Relaxed surfaces of HgAg3 (Pm-3m)

Miller indices refer to the conventional cell with roughly a = 4.2 Å. A slab's termination, or an adsorbate's site, needn't be the most stable one. Unless it was free, the lattice is the bulk crystal's, which may come from another functional.

A (111) slab (18 Ag and 6 Hg atoms), relaxed in r2SCAN:
24
Lattice="5.9137 0 0 2.9569 5.1215 0 0 0 26.4714" pbc="T T F"
Hg 5.914 3.414 6.949
Ag 1.458 0.842 7.22
Ag 4.456 0.842 7.22
Ag 2.957 3.438 7.22
Hg 2.957 1.707 9.593
Ag 5.914 1.716 9.611
Ag 4.443 4.264 9.611
Ag 7.385 4.264 9.611
Hg 0 0 12.042
Ag 2.957 0.005 12.02
Ag 1.483 2.558 12.02
Ag 4.431 2.558 12.02
Hg 5.914 3.414 14.43
Ag 1.483 0.856 14.451
Ag 4.431 0.856 14.451
Ag 2.957 3.409 14.451
Hg 2.957 1.707 16.879
Ag 5.914 1.698 16.861
Ag 4.428 4.272 16.861
Ag 7.4 4.272 16.861
Ag 4.456 2.573 19.252
Ag 7.371 2.573 19.252
Ag 5.914 5.097 19.252
Hg 0 0 19.523

A (100) slab (12 Ag and 4 Hg atoms), relaxed in r2SCAN with the first 8 atoms held:
16
Lattice="4.1816 0 0 0 4.1816 0 0 0 29.0358" pbc="T T F"
Hg 0 0 11.382
Ag 2.091 2.091 11.382
Ag 2.091 0 13.472
Ag 0 2.091 13.472
Hg 0 0 15.563
Ag 2.091 2.091 15.563
Ag 2.091 0 17.654
Ag 0 2.091 17.654
Hg 0 0 7.083
Ag 2.091 2.091 7.296
Ag 2.091 0 9.3
Ag 0 2.091 9.3
Ag 2.091 2.091 19.732
Hg 0 0 19.75
Ag 2.091 0 21.786
Ag 0 2.091 21.786

A (221) slab (48 Ag and 16 Hg atoms), relaxed in r2SCAN:
64
Lattice="5.9137 0 0 0 17.7412 0 0 0 25.5511" pbc="T T F"
Hg 2.957 16.588 7.206
Ag 0 16.628 7.385
Ag 1.44 5.244 8.024
Ag 4.474 5.244 8.024
Ag 1.477 14.233 8.047
Ag 4.436 14.233 8.047
Hg 2.957 2.806 8.225
Hg 0 11.784 8.33
Ag 0 2.866 8.557
Ag 2.957 11.887 8.67
Ag 1.494 0.495 9.232
Ag 4.419 0.495 9.232
Ag 1.444 9.483 9.288
Ag 4.47 9.483 9.288
Hg 2.957 7.061 9.627
Ag 0 7 9.78
Hg 0 15.782 10.128
Ag 2.957 15.78 10.138
Ag 1.502 4.406 10.677
Ag 4.412 4.406 10.677
Ag 1.467 13.325 10.803
Ag 4.447 13.325 10.803
Hg 0 1.949 11.339
Ag 2.957 1.95 11.325
Ag 0 10.898 11.431
Hg 2.957 10.879 11.417
Ag 1.481 8.363 11.97
Ag 4.433 8.363 11.97
Ag 1.48 17.274 12.13
Ag 4.433 17.274 12.13
Hg 0 5.924 12.627
Ag 2.957 5.938 12.625
Ag 0 14.76 12.926
Hg 2.957 14.774 12.924
Ag 1.477 3.424 13.421
Ag 4.437 3.424 13.421
Ag 1.476 12.335 13.581
Ag 4.438 12.335 13.581
Hg 0 9.819 14.134
Ag 2.957 9.8 14.12
Ag 0 1.007 14.226
Hg 2.957 1.008 14.212
Ag 1.49 7.373 14.748
Ag 4.424 7.373 14.748
Ag 1.455 16.292 14.874
Ag 4.459 16.292 14.874
Ag 0 4.918 15.413
Hg 2.957 4.917 15.423
Ag 2.957 13.698 15.771
Hg 0 13.637 15.924
Ag 1.462 2.462 16.319
Ag 4.451 2.462 16.319
Ag 1.513 11.215 16.263
Ag 4.401 11.215 16.263
Ag 0 8.811 16.881
Ag 2.957 0.091 16.994
Hg 2.957 8.915 17.221
Hg 0 0.151 17.326
Ag 1.48 6.465 17.504
Ag 4.434 6.465 17.504
Ag 1.517 15.454 17.528
Ag 4.397 15.454 17.528
Ag 2.957 4.07 18.166
Hg 0 4.111 18.345

A (110) slab (30 Ag and 10 Hg atoms), relaxed in r2SCAN:
40
Lattice="5.9137 0 0 0 8.3633 0 0 0 29.1844" pbc="T T F"
Ag 1.494 6.272 7.486
Ag 4.419 6.272 7.486
Hg 0 0.181 8.409
Hg 0 4.001 8.409
Ag 2.957 4.188 8.719
Ag 2.957 8.357 8.719
Ag 1.471 2.091 10.038
Ag 4.443 2.091 10.038
Ag 1.456 6.272 10.284
Ag 4.458 6.272 10.284
Ag 0 0.048 11.593
Hg 2.957 0.052 11.638
Ag 0 4.133 11.593
Hg 2.957 4.13 11.638
Ag 1.469 2.091 13.11
Ag 4.444 2.091 13.11
Ag 1.479 6.272 13.133
Ag 4.435 6.272 13.133
Hg 0 0 14.592
Ag 2.957 0 14.592
Hg 0 4.182 14.592
Ag 2.957 4.182 14.592
Ag 1.479 2.091 16.051
Ag 4.435 2.091 16.051
Ag 1.469 6.272 16.074
Ag 4.444 6.272 16.074
Hg 2.957 4.234 17.546
Hg 2.957 8.311 17.546
Ag 0 4.23 17.592
Ag 0 8.315 17.592
Ag 1.456 2.091 18.901
Ag 4.458 2.091 18.901
Ag 1.471 6.272 19.146
Ag 4.443 6.272 19.146
Ag 2.957 0.006 20.465
Ag 2.957 4.176 20.465
Hg 0 4.363 20.775
Hg 0 8.182 20.775
Ag 1.494 2.091 21.698
Ag 4.419 2.091 21.698
